Relaxed surfaces of GeCu15S24Zn8 (P3m1)

Miller indices refer to the conventional cell with roughly a = 7.4 Å, c = 18.1 Å. A slab's termination, or an adsorbate's site, needn't be the most stable one. Unless it was free, the lattice is the bulk crystal's, which may come from another functional.

A (0001) slab (15 Cu, 1 Ge, 24 S and 8 Zn atoms), relaxed in r2SCAN with the first 16 atoms held:
48
Lattice="7.4456 0 0 -3.7228 6.4481 0 0 0 30.0385" pbc="T T F"
S 0 0 12.98
S -1.852 3.229 12.984
S 1.852 3.229 12.984
S 0 6.437 12.984
Zn 1.866 1.077 13.773
Zn 5.58 1.077 13.773
Zn 0 4.299 13.823
Zn 3.723 4.294 13.773
S 1.874 1.082 16.121
S 5.572 1.082 16.121
S 3.723 4.285 16.121
S 0 4.299 16.194
Zn 0 2.119 16.926
Zn -1.888 5.389 16.926
Zn 1.888 5.389 16.926
Zn 3.723 2.149 17
S 1.862 1.075 7.206
S 5.584 1.075 7.206
S 0 4.299 7.201
S 3.723 4.298 7.206
Cu 0 2.15 7.748
Cu -1.861 5.373 7.748
Cu 1.861 5.373 7.748
Cu 3.723 2.149 7.756
S 0 2.149 9.999
S 3.723 2.149 10.007
S -1.862 5.374 9.999
S 1.862 5.374 9.999
Cu 0 0 10.711
Cu -1.858 3.226 10.713
Cu 1.858 3.226 10.713
Cu 0 6.444 10.713
S 3.723 2.149 19.288
S 0 2.172 19.29
S -1.842 5.362 19.29
S 1.842 5.362 19.29
Ge 0 0 19.908
Cu 3.723 0.082 20.181
Cu 1.932 3.183 20.181
Cu 5.514 3.183 20.181
S 0 0 22.172
Cu 1.88 1.086 22.396
Cu 5.565 1.086 22.396
Cu 3.723 4.277 22.396
S -1.855 3.228 22.487
S 1.855 3.228 22.487
S 0 6.441 22.487
Cu 0 4.299 22.598

A (0001) slab (15 Cu, 1 Ge, 24 S and 8 Zn atoms), relaxed in r2SCAN with the first 16 atoms held:
48
Lattice="7.4456 0 0 -3.7228 6.4481 0 0 0 30.0529" pbc="T T F"
S 1.874 1.082 13.207
S 5.572 1.082 13.207
S 3.723 4.285 13.207
S 0 4.299 13.279
Zn 0 2.119 14.011
Zn -1.888 5.389 14.011
Zn 1.888 5.389 14.011
Zn 3.723 2.149 14.085
S 3.723 2.149 16.379
S 0 2.151 16.38
S -1.86 5.373 16.38
S 1.86 5.373 16.38
Ge 0 0 17.098
Cu 3.723 0.059 17.161
Cu 1.913 3.195 17.161
Cu 5.533 3.195 17.161
S 0 2.149 7.214
S 3.723 2.149 7.229
S -1.862 5.374 7.214
S 1.862 5.374 7.214
Cu 0 0 7.788
Cu -1.858 3.226 7.799
Cu 1.858 3.226 7.799
Cu 0 6.444 7.799
S 0 0 10.084
S -1.854 3.228 10.097
S 1.854 3.228 10.097
S 0 6.44 10.097
Zn 1.863 1.075 10.866
Zn 5.583 1.075 10.866
Zn 0 4.299 10.918
Zn 3.723 4.297 10.866
S 0 0 19.32
S -1.841 3.236 19.374
S 1.841 3.236 19.374
S 0 6.425 19.374
Cu 1.915 1.105 20.094
Cu 5.531 1.105 20.094
Cu 3.723 4.237 20.094
Cu 0 4.299 20.19
S 1.854 1.071 22.398
S 5.591 1.071 22.398
Cu 3.723 2.149 22.363
S 3.723 4.307 22.398
Cu 0 2.146 22.526
S 0 4.299 22.515
Cu -1.864 5.375 22.526
Cu 1.864 5.375 22.526

A (10-13) slab (45 Cu, 3 Ge, 72 S and 24 Zn atoms), relaxed in r2SCAN with the first 52 atoms held:
144
Lattice="7.4456 0 0 3.7228 26.5156 0 0 0 27.0263" pbc="T T F"
S 3.723 18.64 11.083
S 7.446 18.668 11.136
Cu 3.723 1.336 11.482
Cu 7.446 1.326 11.48
S 1.867 0.065 11.692
S 5.578 0.065 11.692
Cu 5.533 14.782 11.726
Cu 9.358 14.782 11.726
S 3.723 13.485 11.87
S 7.446 13.487 11.87
Zn 1.835 9.525 12.338
Zn 5.611 9.525 12.338
Cu 3.723 22.692 12.274
Cu 7.446 22.706 12.278
S 3.723 8.229 12.549
S 7.446 8.169 12.506
S 5.59 21.457 12.512
S 9.301 21.457 12.512
Zn 1.857 4.223 12.987
Zn 5.588 4.223 12.987
S 3.723 2.895 13.145
Cu 3.723 17.524 13.116
Cu 7.446 17.567 13.082
S 7.446 2.89 13.155
S 5.598 16.333 13.325
S 9.294 16.333 13.325
Cu 5.579 25.496 13.679
Cu 9.312 25.496 13.679
Ge 7.446 12.409 13.865
Cu 3.723 12.495 13.871
S 3.723 24.221 13.904
S 7.446 24.238 13.912
S 1.863 11.133 14.077
S 5.583 11.133 14.077
Cu 5.578 20.348 14.472
Cu 9.314 20.348 14.472
Zn 3.723 7.139 14.574
Zn 7.446 7.212 14.607
S 1.849 5.833 14.697
S 5.596 5.833 14.697
S 3.723 19.097 14.724
S 7.446 19.096 14.713
Zn 3.723 1.866 15.196
Zn 7.446 1.903 15.229
S 1.852 0.549 15.349
S 5.594 0.549 15.349
Cu 5.537 15.231 15.265
Cu 9.354 15.231 15.265
S 7.446 13.936 15.494
S 3.723 13.964 15.546
Cu 3.723 23.148 15.892
Cu 7.446 23.137 15.89
S 1.864 4.519 7.145
S 5.582 4.519 7.145
S 7.446 18.168 7.202
S 3.723 17.956 7.422
Cu 3.723 5.56 7.605
Cu 7.446 5.555 7.586
Cu 5.592 19.069 7.756
Cu 9.299 19.069 7.756
S 3.723 12.91 7.913
S 7.446 12.968 7.994
S 5.583 26.061 7.971
S 9.308 26.061 7.971
Cu 3.723 0.553 8.324
Cu 7.446 0.558 8.329
Zn 5.55 14.09 8.393
Zn 9.341 14.09 8.393
S 3.723 7.587 8.62
S 7.446 7.588 8.594
S 5.594 21 8.743
S 9.297 21 8.743
Zn 1.859 8.762 9.004
Zn 5.586 8.762 9.004
Cu 1.864 3.629 9.188
Cu 5.582 3.629 9.188
Cu 3.723 22.033 9.185
Cu 7.446 17.389 9.287
Cu 7.446 22.005 9.307
S 3.723 2.373 9.497
S 7.446 2.378 9.503
Ge 3.723 17.111 9.466
S 5.636 15.92 9.719
S 9.255 15.92 9.719
Cu 5.581 25.099 9.965
Cu 9.311 25.099 9.965
Zn 3.723 12.043 10.074
Zn 7.446 11.952 10.055
S 1.875 10.605 10.274
S 5.57 10.605 10.274
S 3.723 23.856 10.339
S 7.446 23.888 10.363
Zn 7.446 6.542 10.797
Zn 3.723 6.575 10.839
Cu 5.637 19.964 10.793
Cu 9.254 19.964 10.793
S 1.869 5.237 10.902
S 5.577 5.237 10.902
Cu 1.81 10.051 16.111
Cu 5.636 10.051 16.111
S 5.58 21.873 16.098
S 9.311 21.873 16.098
S 3.723 8.781 16.263
S 7.446 8.761 16.294
Cu 3.723 18.077 16.718
Cu 7.446 18.06 16.712
Zn 1.88 4.859 16.814
Zn 5.565 4.859 16.814
S 3.723 3.462 16.923
S 5.579 16.827 16.894
S 9.312 16.827 16.894
S 7.446 3.507 16.963
S 3.723 24.688 17.549
S 7.446 24.689 17.541
Zn 5.583 26.056 17.484
Zn 9.308 26.056 17.484
Cu 3.723 12.943 17.598
Cu 7.446 12.889 17.609
S 1.864 11.657 17.69
S 5.582 11.657 17.69
S 3.723 19.696 18.175
S 7.446 19.688 18.155
Cu 5.585 20.881 18.167
Cu 9.307 20.881 18.167
Ge 3.723 7.628 18.272
Cu 7.446 7.849 18.393
S 1.865 6.429 18.506
S 5.58 6.429 18.506
Cu 5.582 15.372 18.5
Cu 9.31 15.372 18.5
Zn 3.723 1.967 18.629
Zn 7.446 1.972 18.637
S 7.446 14.509 19.126
S 3.723 14.517 19.178
Zn 3.723 23.189 19.246
Zn 7.446 23.196 19.243
S 1.861 0.952 19.325
S 5.584 0.952 19.325
Cu 1.901 10.189 19.275
Cu 5.544 10.189 19.275
S 3.723 9.131 19.925
S 7.446 9.455 19.919
S 5.588 22.221 20.004
S 9.303 22.221 20.004

A (10-12) slab (30 Cu, 2 Ge, 48 S and 16 Zn atoms), relaxed in r2SCAN with the first 40 atoms held:
96
Lattice="7.4456 0 0 0 22.2528 0 0 0 24.3315" pbc="T T F"
S 0 10.361 10.175
S 3.723 10.428 10.206
S 0 21.509 10.173
S 3.723 21.512 10.184
Cu 0 3.45 10.526
Cu 3.723 3.461 10.526
Ge 0 14.786 10.667
Cu 3.723 14.871 10.655
S 1.867 2.256 10.983
S 5.578 2.256 10.983
S 1.863 13.578 11.127
S 5.583 13.578 11.127
Zn 1.857 6.588 11.428
Zn 5.588 6.588 11.428
Cu 1.908 17.83 11.48
Cu 5.537 17.83 11.48
S 3.723 5.318 11.847
S 0 5.315 11.857
S 0 16.605 11.961
S 3.723 16.643 12.007
Cu 0 20.813 12.325
Cu 3.723 20.828 12.326
Zn 0 9.84 12.425
Zn 3.723 9.762 12.406
S 1.849 8.505 12.785
S 5.596 8.505 12.785
S 1.867 19.649 12.803
S 5.578 19.649 12.803
Cu 1.856 1.587 13.146
Cu 5.59 1.587 13.146
Cu 1.81 12.952 13.355
Cu 5.635 12.952 13.355
S 0 0.382 13.619
S 3.723 0.4 13.624
S 0 11.709 13.754
S 3.723 11.711 13.753
Zn 3.723 4.716 14.061
Zn 0 4.759 14.086
Cu 3.723 15.949 14.132
Cu 0 15.914 14.173
S 1.859 0.816 7.41
S 5.587 0.816 7.41
S 1.876 11.994 7.35
S 5.569 11.994 7.35
Zn 0 13.155 7.546
Zn 3.723 13.244 7.546
Cu 0 1.844 7.607
Cu 3.723 1.833 7.6
S 3.723 3.902 8.247
S 0 3.915 8.252
S 3.723 15.314 8.316
S 0 15.286 8.439
Cu 1.867 5.017 8.461
Cu 5.579 5.017 8.461
Cu 1.882 16.387 8.592
Cu 5.564 16.387 8.592
S 1.875 7.151 9.052
S 5.571 7.151 9.052
Zn 0 8.34 9.252
Zn 3.723 8.393 9.281
S 1.861 18.423 9.264
S 5.585 18.423 9.264
Cu 0 19.513 9.401
Cu 3.723 19.512 9.426
Cu 1.864 0.441 9.618
Cu 5.582 0.441 9.618
Zn 1.838 11.683 9.65
Zn 5.607 11.683 9.65
S 1.853 3.416 14.456
S 5.593 3.416 14.456
S 1.864 14.804 14.63
S 5.582 14.804 14.63
Cu 1.865 18.976 14.939
Cu 5.581 18.976 14.939
Zn 1.88 7.705 15.07
Zn 5.565 7.705 15.07
S 0 17.861 15.241
S 3.723 17.861 15.266
S 3.723 6.459 15.539
S 0 6.513 15.554
Cu 0 22.043 15.833
Cu 3.723 22.056 15.835
Ge 3.723 10.867 15.909
Cu 0 11.095 15.958
S 1.862 20.865 16.044
S 5.583 20.865 16.044
S 1.856 9.742 16.297
S 5.589 9.742 16.297
Zn 1.863 2.304 16.425
Zn 5.583 2.304 16.425
Cu 1.907 13.601 16.431
Cu 5.539 13.601 16.431
S 3.723 12.678 17.247
S 0 12.976 17.152
S 0 1.47 17.344
S 3.723 1.485 17.353

A (10-14) slab (45 Cu, 3 Ge, 72 S and 24 Zn atoms), relaxed in r2SCAN with the first 48 atoms held:
144
Lattice="7.4456 0 0 0 31.5297 0 0 0 23.6833" pbc="T T F"
S 1.871 3.76 10.792
S 5.575 3.76 10.792
Zn 0 5.085 10.825
Cu 0 26.115 10.845
S 1.867 30.046 10.812
S 5.578 30.046 10.812
Cu 0 31.325 10.779
Cu 3.723 31.335 10.782
Zn 3.723 5.117 10.863
S 1.874 9.082 10.885
S 5.572 9.082 10.885
Zn 0 10.393 10.947
Cu 3.723 20.927 10.927
S 1.867 24.859 10.908
S 5.578 24.859 10.908
Cu 3.723 26.128 10.851
Zn 3.723 10.461 10.99
S 1.86 14.418 11.013
S 5.586 14.418 11.013
Ge 3.723 15.71 10.982
Cu 0 15.795 10.999
S 1.875 19.671 10.996
S 5.571 19.671 10.996
Cu 0 20.88 10.955
S 3.723 1.116 12.647
Cu 1.856 28.695 12.628
Cu 5.59 28.695 12.628
S 0 1.109 12.656
Zn 1.857 2.453 12.676
Zn 5.588 2.453 12.676
Cu 1.855 23.487 12.693
Cu 5.591 23.487 12.693
S 0 27.4 12.673
S 3.723 27.416 12.683
S 0 6.428 12.752
S 3.723 6.481 12.803
Zn 1.835 7.794 12.775
Zn 5.611 7.794 12.775
S 3.723 16.994 12.808
Cu 1.814 18.309 12.763
Cu 5.631 18.309 12.763
S 0 22.213 12.768
S 3.723 22.213 12.757
S 0 11.782 12.866
S 3.723 11.78 12.866
Cu 1.913 13.085 12.905
Cu 5.533 13.085 12.905
S 0 17.015 12.864
S 1.848 9.112 6.93
S 5.598 9.112 6.93
S 1.824 14.419 6.997
S 5.622 14.419 6.997
S 1.863 3.731 7.064
S 5.582 3.731 7.064
S 1.862 19.677 7.119
S 5.583 19.677 7.119
S 1.861 24.9 7.122
S 5.584 24.9 7.122
S 1.86 30.067 7.098
S 5.585 30.067 7.098
Cu 0 4.699 7.545
Zn 3.723 10.157 7.512
Cu 3.723 4.702 7.561
Zn 0 10.193 7.55
Zn 3.723 15.421 7.572
Cu 0 31.015 7.587
Cu 3.723 31.015 7.577
Zn 0 15.543 7.692
Cu 0 25.832 7.69
Cu 3.723 25.862 7.657
Ge 0 20.554 7.843
Cu 3.723 20.643 7.904
Zn 1.861 7.802 8.842
Zn 5.585 7.802 8.842
Cu 1.865 2.443 8.878
Cu 5.581 2.443 8.878
S 0 6.43 8.918
S 3.723 6.434 8.932
Zn 1.879 13.183 8.936
Zn 5.567 13.183 8.936
Cu 1.922 23.662 8.947
Cu 5.523 23.662 8.947
Cu 1.863 28.793 8.917
Cu 5.583 28.793 8.917
S 0 1.144 8.98
S 3.723 1.138 8.975
S 3.723 11.813 9.067
S 0 11.851 9.122
Cu 1.836 18.459 9.086
Cu 5.61 18.459 9.086
S 0 22.321 9.132
S 0 27.504 9.066
S 3.723 27.508 9.067
S 3.723 17.088 9.158
S 0 17.162 9.228
S 3.723 22.371 9.23
S 1.856 24.885 14.444
S 5.59 24.885 14.444
S 1.861 29.994 14.492
S 5.585 29.994 14.492
S 1.866 3.788 14.616
S 5.58 3.788 14.616
S 1.847 19.686 14.557
S 5.598 19.686 14.557
Cu 0 26.176 14.595
Cu 3.723 26.166 14.588
Zn 0 31.358 14.64
Zn 3.723 31.36 14.627
S 1.897 9.198 14.693
S 5.549 9.198 14.693
Ge 0 10.452 14.712
S 1.854 14.459 14.685
S 5.592 14.459 14.685
Cu 0 21.002 14.702
Cu 3.723 20.952 14.654
Zn 0 5.165 14.767
Zn 3.723 5.18 14.791
Cu 3.723 10.674 14.843
Cu 3.723 15.695 14.772
Cu 0 15.757 14.777
Cu 1.866 23.267 15.887
Cu 5.58 23.267 15.887
Cu 1.852 18.052 15.975
Cu 5.594 18.052 15.975
Zn 1.864 28.286 15.975
Zn 5.581 28.286 15.975
Zn 1.862 2.072 16.094
Zn 5.584 2.072 16.094
Cu 1.849 7.491 16.125
Cu 5.597 7.491 16.125
Cu 1.83 12.787 16.056
Cu 5.616 12.787 16.056
S 3.723 22.295 16.412
S 3.723 17.121 16.479
S 0 22.344 16.471
S 3.723 0.965 16.647
S 0 6.477 16.643
S 0 11.647 16.572
S 3.723 11.977 16.64
S 0 17.101 16.558
S 0 27.219 16.593
S 3.723 27.209 16.59
S 0 0.971 16.654
S 3.723 6.514 16.652

A (11-20) slab (45 Cu, 3 Ge, 72 S and 24 Zn atoms), relaxed in r2SCAN:
144
Lattice="12.8962 0 0 0 18.1348 0 0 0 25.3351" pbc="T T F"
S 10.015 2.535 6.803
S 3.214 11.174 6.845
S 1.091 14.382 6.759
S 11.771 17.549 7.135
S 7.611 4.934 7.156
S 5.333 8.019 7.203
Zn 1.346 12.239 7.339
Zn 12.109 15.319 7.424
Cu 3.535 9.132 7.512
Cu 9.818 0.563 7.626
Cu 8.059 2.827 7.626
Cu 5.806 5.991 7.606
Zn 4.349 12.008 8.717
S 4.336 14.342 8.689
Zn 2.177 15.052 8.741
S 8.425 17.362 8.692
S 6.352 2.147 8.8
S 6.473 11.098 8.771
S 12.871 11.11 8.785
S 10.642 14.233 8.802
Cu 10.66 2.897 8.921
S 4.248 5.107 8.851
S 2.159 8.107 8.871
S 2.049 17.414 8.891
Ge 12.861 0.015 8.992
S 12.847 2.224 9.009
Cu 8.521 5.852 8.971
Cu 6.431 8.863 9.002
S 10.587 5.109 9.163
S 8.479 8.03 9.211
Zn 10.921 12.039 9.314
Zn 8.677 15.255 9.288
Cu 0.252 9.014 9.438
Cu 6.567 0.08 9.471
Cu 4.519 3.061 9.507
Cu 2.4 6.051 9.501
Cu 9.451 18.13 10.628
Cu 7.465 2.807 10.695
S 3.258 11.125 10.7
Zn 7.38 11.806 10.693
S 1.036 14.23 10.696
Zn 5.162 14.883 10.698
S 9.623 2.233 10.825
S 7.457 5.086 10.849
Cu 5.326 5.813 10.788
Cu 11.764 5.825 10.837
S 11.803 8.059 10.842
Cu 3.24 8.834 10.785
S 9.612 11.087 10.819
Zn 1.106 11.893 10.776
S 7.405 14.188 10.777
Zn 11.804 15.046 10.782
S 11.667 17.375 10.799
Cu 2.999 18.082 10.837
S 3.113 2.18 10.882
Cu 1.007 2.878 10.863
S 1.006 5.138 10.863
S 5.365 8.076 10.852
Cu 9.665 8.782 10.88
S 5.177 17.298 10.86
S 6.413 2.138 12.668
S 12.761 2.205 12.668
Cu 4.235 2.932 12.668
Cu 10.642 2.881 12.668
S 10.65 5.126 12.668
S 4.284 5.185 12.668
Cu 8.499 5.786 12.668
Cu 2.161 5.921 12.668
S 8.538 8.032 12.668
S 2.199 8.167 12.668
Cu 0.035 8.831 12.668
Cu 6.403 8.791 12.668
S 6.423 11.082 12.668
S 12.883 11.134 12.668
Zn 4.226 11.827 12.668
Zn 10.714 11.926 12.668
S 4.2 14.176 12.668
S 10.667 14.291 12.668
Zn 2.038 14.994 12.668
Zn 8.44 14.993 12.668
S 1.978 17.298 12.668
S 8.478 17.366 12.668
Ge 6.3 18.032 12.668
Cu 12.802 18.118 12.668
S 3.113 2.18 14.453
S 9.623 2.233 14.51
Cu 1.007 2.878 14.472
S 1.006 5.138 14.472
S 7.457 5.086 14.486
Cu 5.326 5.813 14.547
Cu 11.764 5.825 14.498
S 5.365 8.076 14.483
S 11.803 8.059 14.493
Cu 3.24 8.834 14.55
Cu 9.665 8.782 14.455
S 9.612 11.087 14.516
S 5.177 17.298 14.475
S 11.667 17.375 14.536
Cu 2.999 18.082 14.498
Cu 7.465 2.807 14.64
S 3.258 11.125 14.635
Zn 7.38 11.806 14.642
Zn 1.106 11.893 14.559
S 1.036 14.23 14.639
S 7.405 14.188 14.558
Zn 5.162 14.883 14.637
Zn 11.804 15.046 14.553
Cu 9.451 18.13 14.707
Cu 4.519 3.061 15.828
Cu 2.4 6.051 15.834
Cu 6.567 0.08 15.864
Cu 0.252 9.014 15.897
Zn 10.921 12.039 16.021
Zn 8.677 15.255 16.047
S 8.479 8.03 16.124
S 10.587 5.109 16.172
Ge 12.861 0.015 16.343
S 12.847 2.224 16.326
Cu 6.431 8.863 16.333
Cu 10.66 2.897 16.414
Cu 8.521 5.852 16.364
S 2.049 17.414 16.444
S 6.352 2.147 16.535
S 4.248 5.107 16.484
S 2.159 8.107 16.464
S 10.642 14.233 16.533
S 6.473 11.098 16.564
S 12.871 11.11 16.55
Zn 4.349 12.008 16.618
S 4.336 14.342 16.646
Zn 2.177 15.052 16.594
S 8.425 17.362 16.643
Cu 9.818 0.563 17.709
Cu 8.059 2.827 17.709
Cu 5.806 5.991 17.729
Cu 3.535 9.132 17.823
Zn 12.109 15.319 17.911
Zn 1.346 12.239 17.996
S 5.333 8.019 18.132
S 7.611 4.934 18.179
S 11.771 17.549 18.2
S 10.015 2.535 18.532
S 3.214 11.174 18.49
S 1.091 14.382 18.576

A (11-21) slab (45 Cu, 3 Ge, 72 S and 24 Zn atoms), relaxed in r2SCAN with the first 56 atoms held:
144
Lattice="12.8962 0 0 6.4481 18.513 0 0 0 25.0828" pbc="T T F"
S 8.597 6.469 10.673
S 15.039 6.453 10.669
S 11.821 15.947 10.717
S 18.269 15.946 10.719
Cu 6.442 7.146 10.812
Cu 12.896 7.154 10.813
Cu 16.091 16.722 10.825
Cu 9.643 16.701 10.925
S 3.232 0.383 11.31
S 9.68 0.377 11.336
S 6.437 9.391 11.272
S 12.896 9.387 11.272
Cu 7.55 1.038 11.41
Zn 4.299 10.212 11.441
Zn 10.742 10.164 11.431
Cu 1.102 1.019 11.502
S 7.526 3.233 11.902
S 13.974 3.231 11.914
S 10.733 12.464 11.903
S 17.195 12.535 11.918
Cu 5.377 3.888 12.05
Cu 11.825 3.891 12.037
Zn 8.597 13.325 12.08
Zn 15.015 13.252 12.065
S 5.377 6.077 12.499
S 11.825 6.079 12.487
S 8.597 15.571 12.541
S 15.047 15.572 12.541
Cu 3.227 6.773 12.63
Cu 9.675 6.771 12.64
Cu 6.507 16.337 12.698
Ge 12.896 16.275 12.686
S 12.881 0.006 13.146
S 3.229 9.018 13.087
S 9.678 9.014 13.105
S 12.896 18.462 13.135
Cu 4.244 0.654 13.279
Cu 10.747 0.658 13.28
Zn 7.525 9.79 13.25
Zn 13.973 9.788 13.258
S 10.747 2.849 13.73
S 4.292 2.857 13.732
S 7.53 12.092 13.715
S 13.978 12.087 13.739
Cu 2.149 3.527 13.869
Cu 8.59 3.515 13.867
Zn 5.389 12.872 13.914
Zn 11.837 12.883 13.862
S 2.149 5.721 14.319
S 8.59 5.704 14.316
S 5.373 15.198 14.364
S 11.821 15.198 14.366
Cu 6.448 6.406 14.46
Cu 12.89 6.397 14.458
Cu 9.643 15.973 14.472
Cu 16.091 15.953 14.572
S 18.303 16.691 7.054
S 3.484 1.446 7.374
S 6.573 10.189 7.366
S 13.007 10.279 7.363
S 9.357 1.179 7.686
Cu 16.466 17.654 7.716
Cu 12.528 8.276 7.949
S 7.8 4.306 8
Cu 6.107 8.191 7.976
S 17.333 13.301 8
S 10.879 13.428 8.047
S 14.098 3.878 8.149
Zn 4.651 11.06 8.104
Zn 11.097 11.162 8.114
Cu 9.4 18.041 8.074
Cu 1.528 1.684 8.285
Cu 7.551 2.221 8.423
Zn 15.39 14.063 8.741
Zn 8.868 13.98 8.769
S 15.067 16.294 8.771
S 5.355 6.471 8.919
S 11.82 6.537 8.895
S 8.505 16.269 8.897
Cu 5.889 4.288 8.979
Cu 12.187 4.352 8.988
Ge 6.333 17.014 8.969
S 9.709 9.837 9.364
S 16.143 9.806 9.391
S 6.39 0.721 9.489
S 12.823 0.696 9.522
Cu 4.208 1.359 9.506
Cu 10.588 1.353 9.503
Cu 3.565 7.615 9.465
Cu 10.004 7.634 9.464
Zn 7.475 10.47 9.471
Zn 13.927 10.492 9.471
Cu 13.236 17.129 9.532
S 13.984 12.834 10.028
Cu 2.117 4.296 10.117
Cu 8.531 4.31 10.136
S 7.498 12.799 10.065
Zn 5.333 13.653 10.105
S 4.226 3.505 10.186
S 10.625 3.475 10.203
Zn 11.81 13.619 10.169
S 16.099 18.155 14.911
S 6.47 8.642 14.978
S 12.916 8.674 15.024
S 9.661 18.148 14.954
Cu 1.062 0.215 15.106
Zn 4.284 9.343 15.139
Zn 10.692 9.31 15.141
Cu 7.506 0.15 15.255
S 0.997 2.423 15.402
S 7.424 2.384 15.399
S 10.615 11.76 15.507
S 4.29 11.668 15.581
Cu 11.742 3.109 15.727
Cu 5.296 3.175 15.717
Zn 15.065 12.583 15.809
Zn 8.403 12.61 15.862
Cu 13.276 15.91 15.936
S 15.095 14.8 16.22
S 8.569 14.879 16.221
S 12.229 5.237 16.314
S 5.875 5.264 16.348
Cu 2.436 6.374 16.448
Cu 8.953 6.416 16.417
Ge 6.428 15.526 16.391
Cu 11.045 0.257 16.491
Cu 4.488 0.374 16.543
Zn 14.371 9.332 16.666
Zn 7.805 9.413 16.654
S 6.493 17.698 16.85
Cu 8.71 3.242 16.948
Zn 12.224 11.646 16.908
S 12.738 17.759 16.87
Cu 2.24 3.325 16.969
S 3.39 8.254 16.968
S 9.759 8.355 16.992
Zn 5.652 12.441 17.235
S 10.507 2.186 17.314
S 4.081 2.343 17.374
S 7.57 5.054 17.501
S 13.9 5.066 17.523
S 7.585 11.406 17.653
S 14.167 11.365 17.7
S 5.323 14.527 17.974
